Relaxed surfaces of Ba4Rh6O19 (I23)

Miller indices refer to the conventional cell with roughly a = 9.4 Å. A slab's termination, or an adsorbate's site, needn't be the most stable one. Unless it was free, the lattice is the bulk crystal's, which may come from another functional.

A (100) slab (12 Ba, 57 O and 18 Rh atoms, net moment 31.9 μB), relaxed in r2SCAN:
87
Lattice="9.3553 0 0 0 9.3553 0 0 0 30.5959" pbc="T T F"
O 3.192 0.141 8.035
O 6.163 9.215 8.035
Rh 4.678 0 8.97
O 4.89 1.99 9.075
O 4.465 7.366 9.075
O 4.678 4.678 9.281
Ba 7.826 1.432 9.353
Ba 1.529 7.924 9.353
O 2.673 3.22 10.341
O 6.682 6.135 10.341
Rh 4.631 3.192 10.503
O 9.311 3.433 10.535
O 0.044 5.922 10.535
Rh 4.724 6.163 10.503
O 0 0 10.596
O 5.915 0.059 10.596
O 3.44 9.296 10.596
Rh 1.512 4.647 10.75
Rh 7.844 4.709 10.75
O 6.62 3.226 10.753
O 2.735 6.129 10.753
O 4.678 4.678 11.795
Rh 4.678 0 12.045
O 4.422 1.949 12.045
O 4.933 7.406 12.045
Ba 1.543 1.487 12.167
Ba 7.812 7.868 12.167
O 1.509 4.428 12.606
O 7.846 4.927 12.606
O 6.141 0.227 13.352
O 3.215 9.128 13.352
O 9.144 2.723 13.817
Ba 6.111 3.149 13.772
Rh 0 4.678 13.842
Ba 3.245 6.206 13.772
O 0.211 6.632 13.817
O 0 0 14.031
O 1.962 1.481 15.081
O 7.393 7.874 15.081
Rh 3.185 0 15.298
Rh 6.171 0 15.298
O 4.678 1.272 15.298
Rh 0 1.493 15.298
O 1.283 4.678 15.298
O 4.678 4.678 15.298
O 8.072 4.678 15.298
Rh 0 7.862 15.298
O 4.678 8.083 15.298
O 7.393 1.481 15.515
O 1.962 7.874 15.515
O 0 0 16.565
O 0.211 2.723 16.779
Ba 3.245 3.149 16.824
Rh 0 4.678 16.754
Ba 6.111 6.206 16.824
O 9.144 6.632 16.779
O 3.215 0.227 17.244
O 6.141 9.128 17.244
O 7.846 4.428 17.99
O 1.509 4.927 17.99
Ba 7.812 1.487 18.429
Ba 1.543 7.868 18.429
Rh 4.678 0 18.551
O 4.933 1.949 18.551
O 4.422 7.406 18.551
O 4.678 4.678 18.801
O 2.735 3.226 19.843
Rh 7.844 4.647 19.846
Rh 1.512 4.709 19.846
O 6.62 6.129 19.843
O 0 0 20
O 3.44 0.059 19.999
O 5.915 9.296 19.999
Rh 4.724 3.192 20.093
O 0.044 3.433 20.061
O 9.311 5.922 20.061
Rh 4.631 6.163 20.093
O 6.682 3.22 20.255
O 2.673 6.135 20.255
Ba 1.529 1.432 21.243
Ba 7.826 7.924 21.243
O 4.678 4.678 21.315
O 4.465 1.99 21.521
O 4.89 7.366 21.521
Rh 4.678 0 21.626
O 6.163 0.141 22.561
O 3.192 9.215 22.561

A (110) slab (8 Ba, 38 O and 12 Rh atoms, net moment 21.9 μB), relaxed in r2SCAN with the first 25 atoms held:
58
Lattice="8.1019 0 0 -2.7006 7.6386 0 0 0 29.3409" pbc="T T F"
O 0.593 5.041 12.405
O 0 0 12.747
Ba 2.576 0 12.747
Ba -0.859 2.429 12.747
O 1.971 2.788 12.747
O 3.43 4.851 12.747
O 4.555 2.239 13.089
Rh 1.84 4.428 13.801
O 1.854 6.223 14.515
O 0.406 3.637 14.826
O 5.807 4.02 14.857
Ba 4.542 6.424 14.85
Rh 4.54 2.518 15
O 3.293 1.003 15.167
O 6.13 1.394 15.161
O 3.106 3.801 15.173
O -0.729 6.245 15.161
Rh -0.861 4.511 16.054
Rh 0.861 6.947 16.054
O 7.95 0.377 16.936
O 4.672 2.425 16.948
O 0.729 5.213 16.948
O 2.548 7.259 16.942
Rh 6.262 1.301 17.109
O -0.846 2.996 17.252
O 7.196 2.53 7.834
O 3.1 0.208 8.241
Ba 1.669 2.524 8.386
O 6.001 4.871 8.447
O 4.575 2.403 8.495
O 0.704 5.174 8.496
O -2.163 7.569 8.494
Rh -0.854 6.318 8.558
Rh 6.272 3.11 9.257
Rh 4.404 0.775 9.497
O 6.146 1.29 10.113
O -0.146 3.406 10.275
O 2.544 4.156 10.293
O -0.762 6.183 10.43
Rh 0.864 5.061 10.5
O 1.863 6.78 10.494
O 3.189 1.573 10.684
Ba 4.544 6.384 10.675
O 5.251 3.739 10.871
Rh 3.564 3.227 11.703
Ba 1.77 2.51 17.101
O 5.914 5.393 17.199
O 2.573 0.009 17.604
Rh -1.801 6.955 18.292
O 5.937 1.294 19.138
Ba 5.379 3.906 19.186
O 2.747 4.011 19.218
Ba 1.669 6.408 19.225
O 4.564 6.641 19.305
O 0.836 0.952 19.446
O -0.936 5.931 19.563
Rh 7.297 0.658 20.277
O 7.104 0.812 21.947

A (211) slab (12 Ba, 57 O and 18 Rh atoms, net moment 27.9 μB), relaxed in r2SCAN with the first 32 atoms held:
87
Lattice="8.1019 0 0 0 13.2304 0 0 0 28.0884" pbc="T T F"
O 2.548 9.042 11.895
Rh 1.84 5.561 12.127
Rh 7.241 3.308 12.211
O 3.43 6.615 12.55
O 5.994 10.81 12.522
O 0.593 6.957 12.74
Rh 0.861 8.868 12.819
O 0.729 2.415 12.913
O 0.729 10.816 12.913
O 5.994 2.079 13.113
O 7.256 12.889 13.758
Ba 1.842 0 13.948
O 7.373 4.201 13.944
O 1.854 4.847 13.922
O 7.373 9.03 13.944
Rh 7.241 10.977 14.037
Ba 4.542 4.512 14.123
Ba 4.542 8.719 14.123
O 4.672 0 14.307
O 1.854 8.725 14.514
Rh 0.861 3.308 14.646
Rh 6.262 1.054 14.729
O 2.548 2.421 14.958
O 3.106 11.152 15.155
O 7.95 1.768 15.341
O 5.401 6.615 15.338
Ba 7.978 6.615 15.338
O 5.807 10.804 15.32
O 0.406 11.12 15.539
O 5.249 2.426 15.714
Rh 4.54 12.176 15.947
Rh 1.84 9.923 16.03
O 4.311 10.404 6.972
O 6.962 1.728 7.642
Rh 4.549 9.695 8.484
O 6.023 4.397 8.898
Rh 6.339 2.551 8.968
O 6.261 9.162 8.974
O 3.261 8.588 9.166
O 4.566 2.512 9.75
O 4.581 6.298 9.96
O 4.608 10.796 10.032
O 7.218 11.525 10.231
Rh 4.612 4.446 10.304
Ba 7.223 6.69 10.308
Ba 1.788 11.062 10.429
Ba 1.848 2.105 10.496
O 1.941 6.598 10.492
O 7.159 2.085 10.591
Rh 6.346 10.021 10.803
Rh 3.517 7.642 10.896
O 8.005 9.054 11.098
O 0.394 4.531 11.291
O 2.672 0.003 11.388
O 5.274 8.455 11.389
O 3.097 4.17 11.456
Ba 5.292 13.216 11.548
O 5.832 4.597 11.714
O 0.477 4.204 16.335
O 6.132 13.228 16.376
O 3.211 0.286 16.485
Rh 3.571 2.193 16.674
O 3.388 9.042 16.732
O 3.436 4.174 16.904
O 0.618 8.654 16.946
Rh 1.701 4.281 17.745
Ba 4.512 6.654 17.716
O 1.984 10.821 17.719
Ba 7.058 2.078 17.803
O 1.886 2.34 17.758
O 1.844 6.196 17.796
Ba 7.163 10.849 17.841
O 4.574 11.541 17.78
O 4.451 1.919 18.274
O 7.318 6.749 18.258
Rh 3.616 9.956 18.542
O 5.176 9.083 18.587
Rh 0.913 7.809 18.682
Ba 2.643 13.214 18.978
O 8.085 13.159 18.953
O 0.273 4.099 19.08
O 2.67 8.315 19.135
O 0.096 9.125 19.563
Rh 7.433 5.541 19.707
O 3.237 10.848 20.004
O 5.8 5.365 20.229
O 0.668 6.629 20.308

A (111) slab (16 Ba, 76 O and 24 Rh atoms, net moment 35.9 μB), relaxed in r2SCAN with the first 50 atoms held:
116
Lattice="13.2304 0 0 6.6152 11.4578 0 0 0 26.7268" pbc="T T F"
O 6.957 1.222 11.318
O 4.195 4.822 11.318
O 8.694 5.414 11.318
O 2.415 1.394 11.454
O 10.816 1.394 11.454
O 6.615 8.67 11.454
Rh 8.868 1.301 11.586
Rh 3.308 3.127 11.586
Rh 7.67 7.03 11.586
Rh 5.561 0.609 12.565
O 4.847 2.404 12.579
Ba 13.23 2.429 12.567
O 8.725 2.996 12.579
Rh 9.923 4.511 12.565
O 6.273 6.058 12.579
Rh 4.362 6.338 12.565
Ba 8.719 10.243 12.567
Ba 17.742 10.243 12.567
O 10.816 6.245 12.696
O 15.645 6.245 12.696
O 13.23 10.427 12.696
O 9.042 0.377 13.273
O 2.421 3.439 13.273
O 8.384 7.642 13.273
Ba 13.23 7.639 13.301
O 0 0 13.426
O 11.152 3.637 13.831
O 17.736 7.839 13.831
O 10.804 11.44 13.831
O 13.572 5.041 14.018
O 10.81 8.641 14.018
O 15.309 9.233 14.018
O 6.615 1.031 14.155
O 4.201 5.213 14.155
O 9.03 5.213 14.155
Rh 15.483 5.12 14.287
Rh 9.923 6.947 14.287
Rh 14.285 10.849 14.287
Ba 4.512 2.605 15.267
Ba 8.719 2.605 15.267
Rh 12.176 4.428 15.265
Ba 6.615 6.248 15.267
O 11.462 6.223 15.28
O 15.34 6.815 15.28
Rh 16.538 8.331 15.265
O 12.889 9.878 15.28
Rh 10.977 10.157 15.265
O 13.23 2.788 15.397
O 9.03 10.064 15.397
O 17.431 10.064 15.397
O 14.283 4.588 8.003
O 10.062 8.252 8.003
O 15.346 10.075 8.003
Ba 0 0 8.196
O 4.407 0.191 8.45
O 10.861 3.721 8.45
O 4.577 7.546 8.45
O 10.806 0.882 8.606
O 1.976 1.659 8.606
O 7.064 8.917 8.606
Rh 14.327 3.248 9.082
Rh 8.88 8.884 9.082
Rh 16.484 10.783 9.082
O 12.869 2.199 9.686
O 18.121 10.046 9.686
O 8.7 10.671 9.686
Rh 3.39 0.781 9.802
Rh 10.859 2.545 9.802
Rh 5.596 8.132 9.802
Ba 11.148 6.297 9.899
Ba 15.434 6.506 9.899
Ba 13.11 10.113 9.899
O 8.958 2.374 9.97
O 4.192 2.513 9.97
O 6.696 6.571 9.97
O 13.23 7.639 10.452
O 14.881 3.894 10.733
O 9.162 8.081 10.733
O 15.648 10.94 10.733
Ba 6.615 3.819 10.841
O 11.134 4.003 11.081
O 17.426 7.641 11.081
O 11.13 11.271 11.081
Ba 0 0 15.882
O 8.339 0.035 15.978
O 2.476 4.219 15.978
O 9.031 7.204 15.978
O 6.615 3.819 16.172
O 4.514 0.204 16.57
O 10.797 3.807 16.57
O 4.535 7.447 16.57
O 10.642 1.197 16.692
O 2.331 1.643 16.692
O 6.873 8.617 16.692
O 13.219 4.836 16.892
O 10.809 9.049 16.892
O 15.663 9.03 16.892
Rh 14.359 3.241 16.985
Rh 8.858 8.86 16.985
Rh 16.475 10.814 16.985
Rh 3.154 0.46 17.887
Rh 11.255 2.501 17.887
Ba 11.177 6.453 17.909
Ba 15.284 6.453 17.909
Rh 5.437 8.496 17.887
Ba 13.23 10.01 17.909
O 13.029 2.125 17.984
O 18.106 10.221 17.984
O 8.556 10.57 17.984
O 13.23 7.639 18.417
O 15.13 3.762 18.519
O 8.923 7.932 18.519
O 15.638 11.222 18.519
O 4.075 0.781 19.286
O 10.517 3.139 19.286
O 5.254 7.538 19.286

A (301) slab (16 Ba, 76 O and 24 Rh atoms, net moment 41.7 μB), relaxed in r2SCAN with the first 47 atoms held:
116
Lattice="9.3553 0 0 4.6776 14.792 0 0 0 27.6336" pbc="T T F"
O 12.076 11.984 11.663
O 9.136 1.568 11.799
Ba 7.868 6.994 11.799
Ba 6.165 2.018 11.935
Rh 4.678 11.898 11.866
O 9.355 12.115 11.938
O 6.635 11.845 12.08
Rh 4.678 8.404 12.273
Rh 7.864 13.313 12.338
Rh 10.847 13.313 12.338
Rh 9.355 3.43 12.402
O 6.635 14.781 12.595
Ba 10.843 9.816 12.74
O 9.355 14.511 12.737
Rh 4.678 14.728 12.809
Ba 3.19 4.84 12.876
O 4.458 10.266 12.876
O 9.575 5.281 13.037
O 12.076 14.642 13.012
O 3.204 7.807 13.37
O 6.152 8.223 13.509
O 4.678 12.913 13.536
O 1.263 2.958 13.817
O 4.678 2.958 13.817
O 8.092 2.958 13.817
O 9.355 7.795 14.098
O 10.829 12.486 14.125
O 7.881 12.902 14.264
O 0.22 0.635 14.596
O 7.398 6.067 14.622
Ba 3.19 1.077 14.758
Rh 9.355 5.981 14.824
O 9.136 10.443 14.758
O 4.678 6.198 14.897
Ba 6.165 10.893 14.894
O 1.957 5.928 15.038
Rh 9.355 2.487 15.232
Rh 3.186 7.396 15.296
Rh 6.169 7.396 15.296
Rh 9.355 12.305 15.36
O 11.313 8.864 15.554
Ba 6.165 3.899 15.698
O 4.678 8.594 15.695
O 9.136 4.349 15.834
Rh 9.355 8.811 15.768
Ba 12.545 13.715 15.834
O 7.398 8.725 15.97
O 4.95 14.145 8.144
O 4.639 4.822 8.168
O 9.767 13.123 8.236
O 6.026 9.654 8.255
O 3.219 9.917 8.405
O 2.681 3.095 8.652
O 4.465 7.469 8.842
O 6.599 2.964 8.899
Rh 4.644 3.098 8.881
O 9.336 3.219 8.943
Ba 12.481 12.595 8.878
Ba 10.914 7.936 9.152
Rh 7.823 4.337 9.405
Rh 4.673 9.368 9.416
Rh 1.497 4.339 9.467
Rh 9.39 14.257 9.514
O 9.379 5.604 9.587
O 6.666 5.83 9.557
O 4.346 1.288 9.681
Ba 1.398 0.956 9.804
Rh 4.714 5.883 9.79
O 2.72 5.756 9.976
Ba 7.778 10.74 10.009
O 4.92 11.216 10.075
O 7.828 13.687 10.363
O 4.726 4.039 10.535
O 10.933 14.229 10.56
O 9.349 8.924 10.742
O 3.383 8.842 10.873
O 5.962 8.896 10.867
O 4.667 13.709 11.119
O 1.519 3.572 11.175
O 7.863 4.044 11.276
O 4.923 6.566 11.605
O 9.583 14.161 16.041
O 7.869 1.873 16.359
O 1.53 2.354 16.449
O 9.345 6.988 16.521
O 10.58 11.78 16.721
O 4.696 11.81 16.848
O 8.117 11.864 16.772
O 6.151 6.55 17.007
O 4.745 1.846 17.061
O 3.177 7.021 17.17
O 2.708 0.15 17.639
O 9.58 9.444 17.602
O 4.414 4.54 17.698
Ba 1.671 4.955 17.675
Ba 3.195 9.856 17.656
Rh 4.709 0.039 17.878
O 9.387 0.315 18.038
O 6.68 0.053 18.071
Rh 1.508 1.577 18.155
Rh 7.832 1.562 18.223
Rh 9.366 11.292 18.258
Rh 4.666 6.43 18.494
Ba 6.209 12.776 18.472
Ba 7.547 8.059 18.621
O 9.347 2.699 18.672
Rh 4.68 2.897 18.653
O 6.573 2.873 18.756
O 4.992 8.256 18.767
O 9.118 13.247 18.813
O 2.723 2.804 18.927
O 7.846 10.78 19.11
O 10.803 11.194 19.253
O 4.596 1.122 19.438
O 6.037 5.896 19.533
O 3.286 6.144 19.602

A (321) slab (20 Ba, 95 O and 30 Rh atoms, net moment 49.8 μB), relaxed in r2SCAN with the first 71 atoms held:
145
Lattice="8.1019 0 0 -2.7006 20.2097 0 0 0 30.5273" pbc="T T F"
Rh 6.262 12.793 12.305
O 3.293 14.756 12.38
O 0.406 1.602 12.53
O 4.672 7.997 12.527
O 3.106 1.23 12.626
O -0.846 8.636 12.628
Rh 3.562 4.759 12.704
Ba 1.842 8.269 12.762
O 6.13 14.688 12.765
O 5.807 1.499 12.901
Rh 6.262 6.988 13.048
Rh 7.241 0.23 13.157
O -0.152 6.058 13.187
O 5.249 5.345 13.44
O 4.672 12.739 13.44
Rh 1.84 2.458 13.501
Ba 1.842 12.4 13.557
O -1.971 19.43 13.677
O 3.293 19.063 13.811
O 2.548 5.92 13.931
O -0.846 12.333 13.942
Rh 4.54 14.634 13.899
O 4.555 16.564 13.986
O 3.43 3.414 14.115
Ba -0.859 16.864 14.237
O 0.593 3.714 14.366
O 2.701 10.105 14.352
Ba 5.277 10.105 14.352
O 1.971 16.796 14.59
Rh 0.861 5.576 14.806
O 5.994 7.538 14.88
O 7.373 0.78 15.028
O 0.406 14.594 15.03
O 1.854 1.418 15.129
O 3.106 14.222 15.126
Rh 3.562 17.751 15.204
Ba 4.542 1.051 15.263
O 0.729 7.47 15.265
O 5.807 14.491 15.401
Rh -1.84 19.98 15.548
Rh -0.861 13.222 15.657
O -0.152 19.05 15.687
O -0.729 5.522 15.94
O 5.249 18.337 15.94
Rh 1.84 15.45 16.001
Ba 4.542 5.182 16.058
O 0.729 12.212 16.178
O 5.994 11.845 16.311
O 1.854 5.115 16.443
Rh -0.861 7.416 16.4
O 2.548 18.912 16.431
O -0.846 9.346 16.487
O 3.43 16.406 16.615
Ba 1.842 9.646 16.738
Ba -0.124 2.887 16.853
O 5.401 2.887 16.853
O 0.593 16.706 16.867
O 4.672 9.578 17.09
Rh 0.861 18.568 17.306
O 0.593 0.321 17.38
O 3.106 7.376 17.531
O -0.729 13.772 17.528
O 5.807 7.004 17.627
O 1.854 14.41 17.629
Rh 6.262 10.534 17.704
O 3.43 0.253 17.765
Ba 4.542 14.043 17.763
O 0.406 7.273 17.901
Rh 0.861 12.762 18.048
Rh 1.84 6.004 18.157
O 2.548 11.832 18.187
O 1.669 15.433 6.834
Rh 1.851 14.463 8.199
O 4.23 19.736 8.354
O 3.533 13.769 8.593
O 0.478 13.337 8.681
O 1.794 10.954 8.84
Ba 4.351 11.061 9.466
O -0.83 10.985 9.556
Rh 6.339 0.081 9.825
O 1.933 15.228 9.937
Rh 0.85 11.896 10.043
O 6.051 1.907 10.127
O 5.834 8.822 10.051
O 3.243 8.504 10.203
O 4.547 15.844 10.262
Ba -0.875 15.345 10.385
Rh 3.648 14.281 10.546
O 5.279 13.242 10.649
O 1.863 20.127 10.595
Rh 4.589 7.429 10.742
O 2.571 12.616 10.815
O 6.174 6.391 11.134
Rh -0.996 9.785 11.057
O 3.375 6.003 11.26
O 4.476 19.544 11.33
Ba -0.828 19.576 11.273
O 0.785 10.478 11.419
O -0.132 13.024 11.372
Rh 4.602 1.708 11.493
O 4.601 3.581 11.526
O -0.012 17.338 11.744
Ba 7.248 3.9 11.887
O 5.867 10.919 11.886
Ba 2.601 17.297 11.879
O 1.973 3.793 12.098
Ba 4.354 18.279 18.418
O -0.787 18.477 18.433
Rh 4.546 8.238 18.487
O -0.151 11.134 18.5
O 3.392 5.016 18.69
Rh 1.77 0.167 18.801
O 0.633 4.584 18.819
O 5.271 11.717 18.929
O 1.761 18.064 18.862
O 6.137 9.208 19.133
O 1.909 2.024 19.247
Ba 4.548 2.492 19.204
Ba 0.055 15.98 19.224
O 5.525 16.073 19.249
O 3.219 9.452 19.281
O 7.359 2.465 19.744
Rh 3.6 11.286 19.807
O 1.983 6.578 19.988
O 0.546 13.437 19.96
Ba 7.175 6.619 20.121
O -2.351 19.936 20.091
O 4.582 7.281 20.176
Rh 0.936 3.448 20.376
O 3.535 13.212 20.368
O 5.189 4.723 20.51
Rh 3.624 5.581 20.633
O 2.686 3.865 20.938
Ba -1.043 11.059 20.895
O 1.859 11.315 20.875
Rh 7.484 1.014 20.954
O 5.821 0.732 21.339
O 4.455 10.739 21.348
Rh 1.893 13.195 21.252
O 0.103 4.585 21.47
O -0.006 8.744 21.628
Ba 2.656 8.687 21.65
O 0.658 2.007 21.786
O 3.248 6.197 22.234
O 1.69 13.879 22.781
